Relaxed structures from a DFT study of an O vacancy holding one H in amorphous In-Ga-Zn oxide (In:Ga:Zn = 1:1:4)

They can include metastable forms and reference structures, such as a clean host or a free molecule. Learned potentials proposed many of the starting structures, and made any amorphous part.

A periodic cell (Ga12In12O84Zn48), relaxed in r2SCAN:
156
Lattice="12.4251 0 0 0 12.4251 0 0 0 12.4251" pbc="T T T"
Zn 3.993 4.449 0.334
Zn 5.945 9.422 0.282
Zn 5.769 1.613 0.391
O 4.099 0.598 0.509
Zn 10.698 3.355 0.549
O 9.712 10.204 0.492
O 2.251 3.48 0.578
O 2.283 10.866 0.56
Ga 1.147 12.376 0.813
O 5.598 3.542 0.923
Zn 7.538 4.004 0.926
Ga 10.542 8.604 0.899
O 4.329 8.508 1.038
O 11.179 5.189 1.083
O 3.027 5.984 1.228
O 11.76 12.059 1.2
In 0.938 5.369 1.307
Zn 7.585 7.001 1.253
O 12.303 8.783 1.344
O 9.018 0.415 1.504
Zn 8.433 10.899 1.739
O 9.484 7.375 1.754
O 6.786 10.023 1.903
Zn 3.356 9.989 2.08
O 1.493 0.987 2.237
O 10.901 2.529 2.228
Ga 2.229 2.677 2.233
Ga 10.688 0.732 2.266
O 6.24 1.303 2.382
Zn 4.453 0.558 2.493
In 4.134 7.067 2.64
O 8.159 4.517 2.677
Zn 10.738 6.117 2.757
O 6.318 6.859 2.753
Zn 5.559 3.153 2.897
O 1.145 3.883 3.119
O 0.343 6.475 3.079
Zn 7.823 0.637 3.196
O 3.752 2.37 3.163
O 2.678 8.605 3.24
Zn 6.655 8.747 3.282
O 3.692 11.478 3.331
Zn 9.49 3.422 3.405
In 0.542 8.571 3.42
O 8.948 11.348 3.597
Zn 1.85 12.253 3.84
O 0.703 10.7 3.912
O 11.148 0.596 4.043
Zn 0.023 2.508 4.124
Zn 7.255 5.502 4.079
O 10.946 8.985 4.063
O 8.302 2.01 4.449
O 3.395 6.25 4.413
O 5.824 4.125 4.535
Zn 1.546 5.385 4.477
O 9.849 6.164 4.453
In 11.116 11.019 4.641
O 5.291 8.961 4.666
O 10.854 3.382 4.82
O 8.064 8.682 4.832
Zn 4.82 10.95 4.87
O 1.506 1.383 4.996
Ga 9.81 7.901 5.019
Ga 8.182 10.566 5.046
Zn 3.245 2.366 5.139
Zn 9.986 1.633 5.329
In 3.278 8.333 5.338
Zn 6.658 2.486 5.43
O 6.639 11.493 5.399
O 4.954 1.545 5.633
Zn 10.932 5.098 5.71
O 1.179 8.491 5.683
Zn 1.318 10.433 5.915
O 2.745 4.096 5.951
In 4.592 5.178 5.961
O 7.036 6.05 6.012
O 3.256 10.457 6.019
O 0.334 5.758 6.091
O 9.584 10.701 6.235
In 6.44 8.035 6.293
O 12.323 11.588 6.431
O 4.511 7.242 6.646
O 10.386 7.859 6.795
Zn -0.001 7.57 6.862
In 0.832 0.985 7.038
O 10.266 1.225 7.115
O 0.247 2.917 7.205
O 7.351 2.992 7.208
Zn 7.926 4.921 7.345
Zn 6.919 11.477 7.296
Zn 4.719 1.012 7.372
O 9.865 4.937 7.399
In 1.421 4.599 7.557
O 7.168 9.499 7.591
Zn 10.749 11.851 7.572
O 2.782 0.565 7.722
Zn 9.177 9.153 7.769
Zn 3.386 11.074 7.913
Zn 8.642 1.815 8.014
Zn 10.983 3.347 7.969
O 4.736 4.793 8.066
Zn 4.115 7.147 8.528
O 5.356 11.659 8.453
Zn 6.021 3.499 8.633
O 3.924 9.28 8.589
O 7.947 0.08 8.675
O 2.434 6.137 8.789
In 10.438 6.465 8.769
O 12.203 4.959 8.914
O 12.196 7.748 8.887
O 1.235 10.421 8.918
O 10.251 10.498 8.912
O 12.342 0.5 9.028
O 5.095 1.886 9.105
O 8.847 7.741 9.21
O 9.803 2.623 9.383
Zn 11.922 9.58 9.4
Zn 3.183 1.483 9.481
O 7.368 4.709 9.452
O 5.748 7.576 9.459
In 5.853 9.665 9.456
Zn 3.575 4.707 9.678
Zn 6.203 0.449 9.815
Zn 2.54 9.337 9.805
Ga 8.946 11.474 9.827
O 2.413 3.174 9.888
Zn 1.118 6.842 10.051
Ga 1.028 11.902 10.104
Zn 11.204 1.547 10.182
O 2.943 12.067 10.254
O 7.822 10.176 10.427
Zn 8.81 3.899 10.476
O 10.224 5.311 10.605
Ga 11.965 4.665 10.705
In 6.53 6.195 10.726
Ga 8.633 8.542 10.873
O 9.953 0.069 11.056
O 4.467 5.645 11.238
O 2.087 8.216 11.231
O 12.3 10.567 11.187
O 4.999 10.383 11.326
O 11.899 2.969 11.414
O 6.865 0.814 11.507
Zn 1.459 2.594 11.469
O 0.933 0.704 11.6
O 0.78 5.674 11.591
O 10.255 7.981 11.582
Ga 3.757 11.616 11.846
O 7.172 8.044 11.963
Zn 3.517 7.234 12.13
Zn 8.592 1.148 12.183
Ga 10.923 11.337 12.16
O 8.893 3.042 12.26
O 7.848 5.596 12.285
Zn 9.834 6.129 12.331
Zn 1.022 9.358 12.38

A periodic cell (Ga12HIn12O83Zn48, charge +1), relaxed in r2SCAN:
156
Lattice="12.4251 0 0 0 12.4251 0 0 0 12.4251" pbc="T T T"
Zn 4.03 4.488 0.309
Zn 5.941 9.441 0.266
Zn 5.768 1.644 0.361
O 4.107 0.62 0.497
O 2.306 3.501 0.536
O 9.691 10.198 0.504
O 2.276 10.889 0.543
Zn 10.719 3.375 0.569
Ga 1.14 12.389 0.809
O 5.624 3.565 0.901
Zn 7.563 4.021 0.91
Ga 10.539 8.602 0.906
O 4.327 8.529 1.02
O 11.198 5.202 1.077
O 3.036 6.015 1.194
Zn 7.578 7.004 1.234
O 11.757 12.061 1.205
In 0.96 5.393 1.296
O 12.301 8.798 1.343
O 9.018 0.424 1.491
O 9.482 7.362 1.743
Zn 8.399 10.912 1.723
O 6.757 10.04 1.904
Zn 3.369 9.996 2.057
O 1.483 1.028 2.206
Ga 2.285 2.692 2.179
Ga 10.675 0.731 2.262
O 10.938 2.531 2.251
O 6.276 1.32 2.356
Zn 4.502 0.561 2.475
In 4.131 7.075 2.623
O 8.148 4.494 2.687
O 6.314 6.855 2.736
Zn 10.754 6.125 2.754
Zn 5.608 3.175 2.873
O 1.191 3.914 3.048
O 3.796 2.383 3.116
O 0.353 6.476 3.083
Zn 7.834 0.648 3.205
O 2.684 8.619 3.229
Zn 6.642 8.739 3.264
O 3.701 11.492 3.298
Zn 9.485 3.436 3.449
In 0.554 8.563 3.413
O 8.957 11.34 3.573
Zn 1.869 12.253 3.773
Zn 12.412 2.546 3.901
O 0.706 10.709 3.916
O 11.147 0.585 4.037
O 10.951 8.96 4.04
Zn 7.244 5.508 4.074
O 9.862 6.148 4.45
O 3.4 6.255 4.404
O 8.334 2 4.473
O 5.824 4.119 4.54
Zn 1.555 5.375 4.481
In 11.104 10.997 4.565
O 5.292 8.968 4.662
O 10.898 3.372 4.833
O 8.062 8.664 4.811
Zn 4.819 10.954 4.843
O 1.532 1.448 4.856
Ga 9.809 7.888 5.013
Ga 8.164 10.545 5.002
Zn 3.299 2.414 5.065
Zn 10.03 1.638 5.346
In 3.279 8.338 5.325
Zn 6.67 2.487 5.43
O 6.644 11.499 5.367
O 4.962 1.531 5.601
Zn 10.939 5.096 5.718
O 1.175 8.487 5.681
O 2.731 4.089 5.937
Zn 1.294 10.424 5.908
In 4.588 5.188 5.959
O 7.042 6.052 6.009
O 3.24 10.474 5.987
O 0.349 5.715 6.113
O 9.593 10.653 6.167
In 6.437 8.033 6.29
O 12.328 11.629 6.453
O 4.504 7.253 6.645
In 0.901 1.01 6.79
O 10.383 7.844 6.793
Zn 0.012 7.541 6.861
O 10.326 1.224 7.143
O 7.371 2.981 7.208
Zn 4.702 1.052 7.347
Zn 7.932 4.918 7.335
Zn 6.907 11.486 7.265
O 9.877 4.912 7.408
Zn 10.621 11.795 7.419
O 0.335 2.79 7.509
In 1.451 4.566 7.592
O 7.172 9.513 7.572
O 2.747 0.569 7.699
Zn 9.157 9.122 7.771
Zn 3.415 11.097 7.86
Zn 8.672 1.825 8.018
Zn 11.01 3.361 8.016
O 4.74 4.767 8.042
O 5.352 11.664 8.429
Zn 4.083 7.206 8.524
O 7.952 0.086 8.641
Zn 6.033 3.494 8.625
O 3.883 9.311 8.591
O 2.443 6.148 8.781
In 10.445 6.469 8.763
O 12.206 4.984 8.908
O 12.202 7.772 8.88
O 1.144 10.539 8.906
O 10.245 10.535 8.869
O 5.079 1.884 9.081
O 8.849 7.74 9.218
H 12.29 0.532 9.325
Zn 3.162 1.504 9.448
O 9.833 2.591 9.413
O 7.381 4.705 9.442
O 5.749 7.598 9.421
Zn 11.886 9.591 9.398
In 5.842 9.683 9.443
Zn 3.61 4.738 9.669
Zn 6.198 0.458 9.788
Zn 2.475 9.443 9.777
Ga 8.938 11.488 9.809
O 2.429 3.209 9.861
Zn 1.133 6.87 10.04
Ga 0.992 11.934 10.163
Zn 11.19 1.536 10.29
O 2.906 12.09 10.257
O 7.828 10.186 10.414
Zn 8.821 3.905 10.477
O 10.23 5.318 10.599
Ga 11.976 4.692 10.704
In 6.546 6.219 10.692
Ga 8.637 8.556 10.877
O 9.956 0.065 11.055
O 4.487 5.686 11.216
O 2.09 8.27 11.193
O 12.284 10.592 11.195
O 5.007 10.421 11.309
Zn 1.488 2.639 11.447
O 11.923 2.993 11.417
O 6.868 0.851 11.47
O 0.91 0.752 11.609
O 0.792 5.704 11.582
O 10.265 8.001 11.577
Ga 3.759 11.641 11.837
O 7.167 8.058 11.952
Zn 3.518 7.273 12.097
Zn 8.575 1.165 12.183
Ga 10.9 11.327 12.184
O 8.93 3.049 12.264
O 7.859 5.609 12.262
Zn 9.843 6.141 12.324
Zn 1.022 9.362 12.381

A periodic cell (Ga12HIn12O83Zn48, charge +1), relaxed in HSE06:
156
Lattice="12.4251 0 0 0 12.4251 0 0 0 12.4251" pbc="T T T"
Zn 4.027 4.485 0.312
Zn 5.936 9.425 0.264
Zn 5.761 1.637 0.366
O 4.105 0.608 0.489
O 9.705 10.207 0.509
O 2.27 10.891 0.546
Zn 10.719 3.38 0.58
O 2.293 3.511 0.558
Ga 1.138 12.391 0.805
O 5.621 3.564 0.902
Zn 7.562 4.026 0.909
Ga 10.54 8.612 0.894
O 4.315 8.528 1.026
O 11.214 5.204 1.071
O 3.037 6.016 1.202
Zn 7.583 7.004 1.227
O 11.754 12.082 1.198
In 0.967 5.393 1.288
O 12.296 8.808 1.342
O 9.013 0.426 1.491
O 9.492 7.367 1.726
Zn 8.404 10.907 1.723
O 6.767 10.025 1.891
Zn 3.362 10.001 2.067
O 1.492 1.026 2.198
Ga 2.267 2.698 2.193
Ga 10.663 0.73 2.264
O 10.922 2.527 2.26
O 6.261 1.319 2.361
Zn 4.481 0.572 2.467
In 4.119 7.084 2.62
O 8.125 4.486 2.696
Zn 10.78 6.156 2.74
O 6.297 6.865 2.721
Zn 5.596 3.172 2.875
O 3.782 2.391 3.115
O 1.178 3.92 3.054
O 0.375 6.496 3.057
Zn 7.825 0.655 3.202
O 2.679 8.622 3.235
Zn 6.639 8.741 3.261
O 3.701 11.498 3.305
In 0.556 8.576 3.406
Zn 9.461 3.423 3.457
O 8.943 11.35 3.568
Zn 1.862 12.263 3.772
Zn 12.393 2.562 3.906
O 0.705 10.713 3.924
O 11.134 0.573 4.033
O 10.962 8.975 4.041
Zn 7.207 5.515 4.061
O 9.893 6.175 4.434
O 3.403 6.267 4.399
O 8.323 1.996 4.48
Zn 1.555 5.396 4.468
O 5.8 4.131 4.55
In 11.111 11.001 4.568
O 5.289 8.959 4.658
O 10.881 3.373 4.841
O 8.07 8.678 4.802
Zn 4.819 10.941 4.841
O 1.528 1.455 4.864
Ga 9.814 7.904 5.004
Ga 8.172 10.553 4.998
Zn 3.298 2.425 5.065
Zn 10.026 1.633 5.343
In 3.279 8.336 5.321
Zn 6.667 2.508 5.446
O 6.644 11.475 5.388
O 4.961 1.554 5.616
Zn 10.923 5.107 5.712
O 1.182 8.481 5.674
O 2.731 4.104 5.944
Zn 1.294 10.415 5.905
In 4.572 5.194 5.96
O 7.064 6.071 6.001
O 3.243 10.458 5.991
O 0.343 5.718 6.103
O 9.607 10.667 6.147
In 6.44 8.033 6.265
O 12.349 11.647 6.453
O 4.513 7.255 6.629
In 0.921 1.016 6.797
Zn 0.001 7.545 6.847
O 10.384 7.854 6.779
O 10.317 1.225 7.142
O 7.388 2.996 7.216
Zn 4.696 1.04 7.349
Zn 7.942 4.932 7.339
Zn 6.916 11.449 7.284
O 9.89 4.927 7.417
Zn 10.636 11.796 7.411
O 0.352 2.791 7.51
In 1.432 4.582 7.567
O 7.172 9.478 7.571
O 2.751 0.555 7.704
Zn 9.158 9.107 7.775
Zn 3.433 11.08 7.857
Zn 8.676 1.82 8.029
Zn 11.018 3.361 8.017
O 4.747 4.783 8.036
O 5.358 11.645 8.436
Zn 4.104 7.187 8.51
O 7.958 0.077 8.647
Zn 6.036 3.501 8.612
O 3.886 9.296 8.602
O 2.443 6.13 8.767
In 10.458 6.463 8.773
O 12.216 4.978 8.916
O 12.196 7.764 8.876
O 1.136 10.529 8.921
O 10.243 10.534 8.861
O 5.094 1.881 9.07
O 8.867 7.724 9.216
H 12.3 0.531 9.315
O 9.842 2.598 9.414
Zn 11.882 9.586 9.402
Zn 3.183 1.484 9.456
O 7.374 4.708 9.458
O 5.74 7.596 9.457
In 5.833 9.667 9.451
Zn 3.599 4.724 9.66
Zn 6.213 0.463 9.781
Zn 2.478 9.446 9.781
Ga 8.941 11.475 9.808
O 2.462 3.178 9.903
Zn 1.138 6.855 10.029
Ga 0.99 11.926 10.168
Zn 11.185 1.538 10.305
O 2.898 12.071 10.267
O 7.829 10.17 10.396
Zn 8.831 3.914 10.48
O 10.245 5.322 10.602
Ga 11.981 4.686 10.71
In 6.534 6.204 10.701
Ga 8.626 8.54 10.865
O 9.953 0.057 11.051
O 4.483 5.677 11.215
O 2.083 8.263 11.188
O 12.279 10.596 11.201
O 5.003 10.413 11.309
O 11.925 2.994 11.425
O 6.866 0.856 11.472
Zn 1.489 2.637 11.467
O 0.91 0.746 11.607
O 0.795 5.697 11.582
O 10.254 8.011 11.574
Ga 3.756 11.628 11.839
O 7.166 8.047 11.943
Zn 3.512 7.267 12.1
Zn 8.572 1.167 12.182
Ga 10.902 11.336 12.187
O 8.933 3.05 12.268
O 7.859 5.611 12.257
Zn 9.849 6.148 12.323
Zn 1.02 9.362 12.377

A periodic cell (Ga12In12O84Zn48), relaxed in HSE06:
156
Lattice="12.4251 0 0 0 12.4251 0 0 0 12.4251" pbc="T T T"
Zn 3.992 4.45 0.335
Zn 5.94 9.407 0.279
Zn 5.763 1.606 0.398
O 4.099 0.583 0.505
O 9.726 10.213 0.496
Zn 10.699 3.356 0.558
O 2.24 3.492 0.6
O 2.278 10.867 0.564
Ga 1.145 12.376 0.812
O 5.596 3.542 0.927
Zn 7.539 4.011 0.925
Ga 10.544 8.613 0.887
O 4.318 8.509 1.044
O 11.195 5.188 1.076
O 3.028 5.987 1.233
Zn 7.59 7.002 1.245
O 11.757 12.08 1.193
In 0.945 5.37 1.297
O 12.298 8.793 1.343
O 9.01 0.415 1.502
O 9.493 7.378 1.735
Zn 8.436 10.894 1.737
O 6.796 10.005 1.89
Zn 3.349 9.995 2.091
O 1.501 0.986 2.23
O 10.882 2.523 2.236
Ga 2.214 2.683 2.245
Ga 10.673 0.729 2.268
O 6.224 1.303 2.388
Zn 4.433 0.568 2.488
In 4.122 7.076 2.636
O 8.141 4.51 2.688
Zn 10.765 6.145 2.741
O 6.301 6.867 2.737
Zn 5.545 3.15 2.9
O 1.133 3.887 3.125
O 0.366 6.493 3.051
Zn 7.813 0.644 3.193
O 3.736 2.376 3.164
O 2.675 8.607 3.246
Zn 6.651 8.747 3.279
O 3.692 11.484 3.34
Zn 9.47 3.408 3.415
In 0.545 8.582 3.413
O 8.928 11.357 3.59
Zn 1.841 12.265 3.84
O 0.705 10.701 3.921
O 11.134 0.579 4.039
Zn 0.011 2.52 4.131
Zn 7.218 5.508 4.066
O 10.959 9 4.063
O 9.882 6.189 4.435
O 3.399 6.261 4.407
O 8.291 2.006 4.455
O 5.8 4.135 4.546
Zn 1.546 5.402 4.464
In 11.127 11.02 4.647
O 5.289 8.953 4.664
O 10.842 3.379 4.834
O 8.071 8.692 4.823
Zn 4.818 10.938 4.871
O 1.497 1.39 5.007
Ga 9.815 7.915 5.009
Ga 8.187 10.572 5.039
Zn 3.24 2.377 5.142
Zn 9.981 1.624 5.324
In 3.279 8.33 5.334
Zn 6.654 2.504 5.447
O 6.639 11.471 5.419
O 4.95 1.567 5.65
Zn 10.917 5.108 5.703
O 1.187 8.481 5.675
Zn 1.317 10.418 5.913
O 2.741 4.113 5.957
In 4.575 5.183 5.961
O 7.058 6.069 6.004
O 3.257 10.439 6.025
O 0.328 5.758 6.081
O 9.594 10.709 6.215
In 6.443 8.034 6.271
O 12.337 11.598 6.43
O 4.519 7.242 6.63
Zn 12.415 7.572 6.849
O 10.387 7.867 6.78
In 0.841 0.984 7.049
O 10.26 1.228 7.114
O 0.269 2.911 7.242
O 7.368 3.006 7.215
Zn 7.934 4.935 7.347
Zn 6.927 11.44 7.313
Zn 4.709 1.001 7.375
O 9.878 4.953 7.408
In 1.405 4.616 7.537
O 7.168 9.466 7.59
Zn 10.75 11.852 7.555
O 2.78 0.552 7.73
Zn 9.179 9.138 7.77
Zn 3.401 11.058 7.913
Zn 8.647 1.811 8.025
Zn 10.986 3.351 7.965
O 4.742 4.802 8.057
Zn 4.134 7.134 8.513
O 5.362 11.64 8.458
Zn 6.024 3.504 8.62
O 3.927 9.264 8.603
O 7.953 0.071 8.679
O 2.437 6.121 8.775
In 10.454 6.461 8.78
O 12.216 4.967 8.924
O 12.192 7.746 8.882
O 1.229 10.418 8.931
O 10.247 10.5 8.9
O 12.35 0.502 9.031
O 5.11 1.882 9.094
O 8.866 7.726 9.208
O 9.813 2.629 9.383
Zn 11.919 9.582 9.401
Zn 3.203 1.467 9.488
O 7.362 4.709 9.467
O 5.745 7.571 9.485
In 5.846 9.649 9.462
Zn 3.57 4.699 9.67
Zn 6.215 0.453 9.808
Zn 2.542 9.349 9.814
Ga 8.948 11.462 9.826
O 2.454 3.15 9.935
Zn 1.122 6.829 10.038
Ga 1.026 11.902 10.106
Zn 11.206 1.546 10.184
O 2.938 12.05 10.265
O 7.823 10.16 10.409
Zn 8.821 3.907 10.479
O 10.237 5.315 10.607
Ga 11.97 4.661 10.71
In 6.521 6.182 10.732
Ga 8.624 8.527 10.86
O 9.948 0.059 11.051
O 4.467 5.641 11.238
O 2.08 8.211 11.226
O 12.296 10.574 11.192
O 4.994 10.376 11.325
O 11.903 2.97 11.417
O 6.862 0.822 11.507
Zn 1.461 2.594 11.487
O 0.942 0.7 11.602
O 0.782 5.67 11.591
O 10.245 7.99 11.579
Ga 3.754 11.604 11.85
O 7.171 8.034 11.952
Zn 3.509 7.232 12.132
Zn 8.588 1.15 12.179
Ga 10.925 11.346 12.162
O 8.896 3.044 12.263
O 7.847 5.599 12.28
Zn 9.84 6.135 12.33
Zn 1.018 9.36 12.375

A periodic cell (Ga12HIn12O83Zn48, charge -1), relaxed in r2SCAN:
156
Lattice="12.4251 0 0 0 12.4251 0 0 0 12.4251" pbc="T T T"
Zn 3.822 4.371 0.095
Zn 5.976 9.401 0.343
Zn 5.676 1.707 0.352
O 4.063 0.617 0.495
Zn 10.668 3.379 0.485
O 9.656 10.166 0.56
O 2.27 10.828 0.61
O 1.871 3.586 0.843
O 5.513 3.629 0.86
Zn 7.486 4.027 0.858
Ga 10.519 8.581 0.919
Ga 1.114 12.315 0.862
O 11.156 5.224 1.011
O 2.99 6.011 1.081
O 4.335 8.513 1.057
In 0.892 5.498 1.167
Zn 7.573 6.963 1.217
O 11.71 12.077 1.237
O 12.292 8.7 1.353
O 8.975 0.402 1.53
O 9.438 7.374 1.774
Zn 8.418 10.883 1.812
O 6.78 9.988 1.969
Zn 3.381 9.965 2.096
O 10.739 2.573 2.159
Ga 10.663 0.789 2.299
O 1.534 0.914 2.267
O 6.18 1.363 2.344
Ga 1.994 2.692 2.439
Zn 4.365 0.634 2.469
O 8.109 4.524 2.629
In 4.099 6.991 2.561
Zn 10.697 6.084 2.715
O 6.288 6.831 2.715
Zn 5.495 3.231 2.824
O 0.338 6.446 3.02
O 3.692 2.446 3.1
Zn 7.752 0.658 3.157
O 2.66 8.563 3.212
Zn 6.656 8.682 3.326
O 3.754 11.464 3.306
Zn 9.434 3.419 3.393
In 0.53 8.555 3.417
O 1.036 3.766 3.539
O 8.948 11.36 3.632
Zn 1.906 12.191 3.844
O 0.71 10.68 3.941
Zn 7.202 5.484 4.049
O 11.137 0.619 4.068
O 10.951 8.995 4.056
O 8.247 1.993 4.431
Zn 1.522 5.437 4.42
O 3.395 6.222 4.377
O 9.829 6.181 4.417
O 5.79 4.106 4.523
In 11.136 11.047 4.617
O 5.315 8.939 4.714
Zn 0.102 2.602 4.8
Zn 4.864 10.927 4.835
O 10.713 3.387 4.878
O 8.066 8.68 4.856
O 1.718 1.29 5.013
Ga 9.8 7.913 4.992
Zn 3.353 2.428 5.068
Ga 8.192 10.561 5.074
Zn 9.917 1.601 5.312
In 3.281 8.3 5.282
Zn 6.628 2.454 5.434
O 6.653 11.508 5.403
O 4.96 1.531 5.698
Zn 10.868 5.123 5.691
O 1.175 8.496 5.681
O 2.821 4.084 5.996
In 4.628 5.194 5.99
O 0.293 5.787 6.044
O 6.984 6.034 6.008
Zn 1.305 10.434 5.96
O 3.267 10.394 5.965
O 9.653 10.707 6.207
In 6.423 8.02 6.389
O 0.005 11.727 6.497
O 4.459 7.241 6.659
O 0.286 2.793 6.85
O 10.374 7.853 6.777
Zn 12.408 7.597 6.854
In 1.373 0.927 7.072
O 10.237 1.25 7.12
O 7.364 2.999 7.185
Zn 4.265 0.949 7.328
Zn 7.927 4.913 7.334
Zn 6.888 11.511 7.296
In 1.39 4.587 7.421
O 9.868 4.927 7.399
Zn 10.765 11.873 7.489
O 7.228 9.538 7.555
Zn 11.037 3.211 7.832
Zn 9.2 9.177 7.768
Zn 3.58 11.038 7.786
Zn 8.621 1.827 8.033
O 4.737 4.742 8.078
Zn 4.003 7.279 8.54
O 5.408 11.526 8.543
Zn 6.016 3.436 8.585
O 7.93 0.102 8.678
In 10.427 6.479 8.716
O 3.833 9.286 8.688
O 12.236 4.72 8.792
O 2.405 6.104 8.757
O 12.177 7.786 8.875
O 10.247 10.553 8.876
O 5.042 1.811 8.956
O 1.073 10.712 8.987
O 1.533 1.494 9.126
O 5.833 7.575 9.22
O 8.859 7.761 9.209
O 9.841 2.631 9.352
O 7.359 4.696 9.407
H 11.804 0.275 9.458
In 5.866 9.636 9.504
Zn 11.915 9.654 9.499
Zn 3.622 4.805 9.673
Zn 6.168 0.44 9.784
Zn 3.341 1.661 9.821
Ga 8.943 11.494 9.816
Zn 2.527 9.822 9.935
Zn 1.178 6.984 10.012
Ga 1.096 12.299 10.003
Zn 11.105 1.514 10.265
O 3.012 11.939 10.304
Zn 8.813 3.904 10.418
O 7.839 10.185 10.433
O 10.264 5.311 10.513
Ga 11.993 4.639 10.594
In 6.537 6.239 10.628
O 3.126 3.324 10.849
Ga 8.639 8.557 10.874
O 9.836 0.056 11.145
O 2.114 8.361 11.147
O 4.513 5.854 11.187
O 12.158 10.456 11.308
O 11.904 2.969 11.375
O 5.034 10.35 11.394
O 6.783 0.937 11.458
O 0.754 5.731 11.453
Zn 1.448 2.612 11.631
O 10.235 7.969 11.597
O 0.966 0.715 11.684
O 7.141 8.038 11.907
Ga 3.778 11.569 11.926
Zn 3.537 7.347 12.061
Zn 8.489 1.156 12.242
O 8.855 3.053 12.199
O 7.865 5.609 12.208
Zn 9.826 6.119 12.245
Ga 10.845 11.32 12.22
Zn 0.972 9.35 12.375

A periodic cell (Ga12HIn12O83Zn48, charge -1), relaxed in HSE06:
156
Lattice="12.4251 0 0 0 12.4251 0 0 0 12.4251" pbc="T T T"
Zn 3.834 4.366 0.096
Zn 5.964 9.382 0.334
Zn 5.679 1.691 0.363
O 4.07 0.601 0.501
Zn 10.669 3.385 0.496
O 9.667 10.175 0.569
O 2.263 10.834 0.61
O 1.863 3.591 0.855
O 5.519 3.619 0.863
Zn 7.491 4.029 0.861
Ga 10.518 8.591 0.908
Ga 1.113 12.323 0.854
O 11.171 5.227 1.002
O 2.993 6.006 1.094
O 4.323 8.509 1.068
In 0.901 5.499 1.153
Zn 7.583 6.96 1.216
O 11.709 12.1 1.217
O 12.283 8.708 1.358
O 8.97 0.406 1.522
O 9.45 7.376 1.758
Zn 8.41 10.885 1.8
O 6.776 9.984 1.948
Zn 3.368 9.969 2.104
O 10.725 2.565 2.163
Ga 10.65 0.783 2.292
O 1.533 0.919 2.257
O 6.174 1.36 2.354
Ga 1.988 2.694 2.444
Zn 4.359 0.634 2.471
O 8.097 4.517 2.641
In 4.088 6.998 2.562
Zn 10.728 6.115 2.701
O 6.273 6.838 2.702
Zn 5.485 3.221 2.829
O 0.36 6.46 2.995
O 3.683 2.444 3.099
Zn 7.754 0.666 3.16
O 2.653 8.563 3.218
Zn 6.65 8.688 3.307
O 3.747 11.468 3.312
Zn 9.426 3.408 3.402
In 0.531 8.564 3.409
O 1.053 3.774 3.549
O 8.907 11.371 3.62
Zn 1.895 12.206 3.84
O 0.709 10.681 3.945
Zn 7.169 5.488 4.037
O 11.11 0.585 4.054
O 10.961 9.005 4.055
O 8.247 1.995 4.441
Zn 1.523 5.456 4.413
O 3.399 6.236 4.377
O 9.866 6.202 4.405
O 5.768 4.12 4.531
In 11.142 11.04 4.62
O 5.309 8.928 4.695
Zn 0.124 2.641 4.831
O 8.073 8.688 4.835
Zn 4.855 10.917 4.837
O 10.719 3.387 4.888
O 1.714 1.298 5.021
Ga 9.806 7.925 4.984
Zn 3.35 2.44 5.069
Ga 8.19 10.566 5.064
Zn 9.93 1.596 5.303
In 3.28 8.298 5.28
Zn 6.633 2.48 5.447
O 6.645 11.478 5.428
O 4.964 1.558 5.703
Zn 10.858 5.132 5.691
O 1.178 8.485 5.671
Zn 1.311 10.422 5.947
O 2.825 4.095 6.016
In 4.617 5.201 5.998
O 0.297 5.783 6.044
O 6.998 6.048 6.003
O 3.271 10.37 5.97
O 9.656 10.716 6.182
In 6.427 8.025 6.338
O 0.016 11.72 6.502
O 4.475 7.247 6.645
Zn 12.403 7.594 6.843
O 10.375 7.861 6.764
O 0.303 2.794 6.869
In 1.378 0.914 7.07
O 10.237 1.252 7.117
O 7.377 3.011 7.198
Zn 4.283 0.961 7.328
Zn 7.93 4.927 7.345
Zn 6.896 11.471 7.317
In 1.384 4.595 7.418
O 9.876 4.947 7.408
O 7.225 9.497 7.543
Zn 10.765 11.872 7.476
Zn 11.043 3.216 7.834
Zn 9.195 9.16 7.77
Zn 3.572 11.03 7.792
Zn 8.63 1.822 8.036
O 4.744 4.757 8.078
Zn 4.019 7.276 8.525
Zn 6.014 3.444 8.58
O 5.413 11.507 8.551
O 7.935 0.094 8.679
In 10.437 6.48 8.725
O 3.826 9.28 8.693
O 12.249 4.721 8.8
O 2.409 6.097 8.751
O 12.172 7.781 8.87
O 10.238 10.55 8.863
O 5.047 1.816 8.964
O 1.08 10.708 9.01
O 1.532 1.484 9.116
O 8.869 7.745 9.207
O 5.814 7.581 9.282
O 9.85 2.634 9.35
O 7.352 4.701 9.424
H 11.805 0.262 9.466
In 5.846 9.63 9.511
Zn 11.909 9.662 9.498
Zn 3.623 4.808 9.68
Zn 6.174 0.442 9.777
Zn 3.338 1.659 9.821
Ga 8.941 11.482 9.814
Zn 2.529 9.807 9.946
Zn 1.178 6.975 10.003
Ga 1.115 12.302 9.998
Zn 11.108 1.517 10.272
O 3.023 11.947 10.309
Zn 8.824 3.913 10.419
O 7.835 10.169 10.415
O 10.276 5.318 10.513
Ga 11.994 4.636 10.596
In 6.527 6.226 10.645
O 3.121 3.32 10.85
Ga 8.625 8.543 10.862
O 9.832 0.043 11.137
O 4.514 5.844 11.199
O 2.104 8.35 11.155
O 12.14 10.443 11.314
O 11.906 2.974 11.38
O 5.013 10.334 11.393
O 6.782 0.925 11.462
O 0.755 5.725 11.451
Zn 1.447 2.616 11.641
O 10.22 7.979 11.594
O 0.979 0.714 11.677
O 7.144 8.027 11.908
Ga 3.775 11.566 11.928
Zn 3.53 7.34 12.071
Zn 8.491 1.157 12.229
O 8.859 3.054 12.198
O 7.867 5.609 12.208
Zn 9.832 6.127 12.244
Ga 10.843 11.324 12.218
Zn 0.964 9.353 12.377
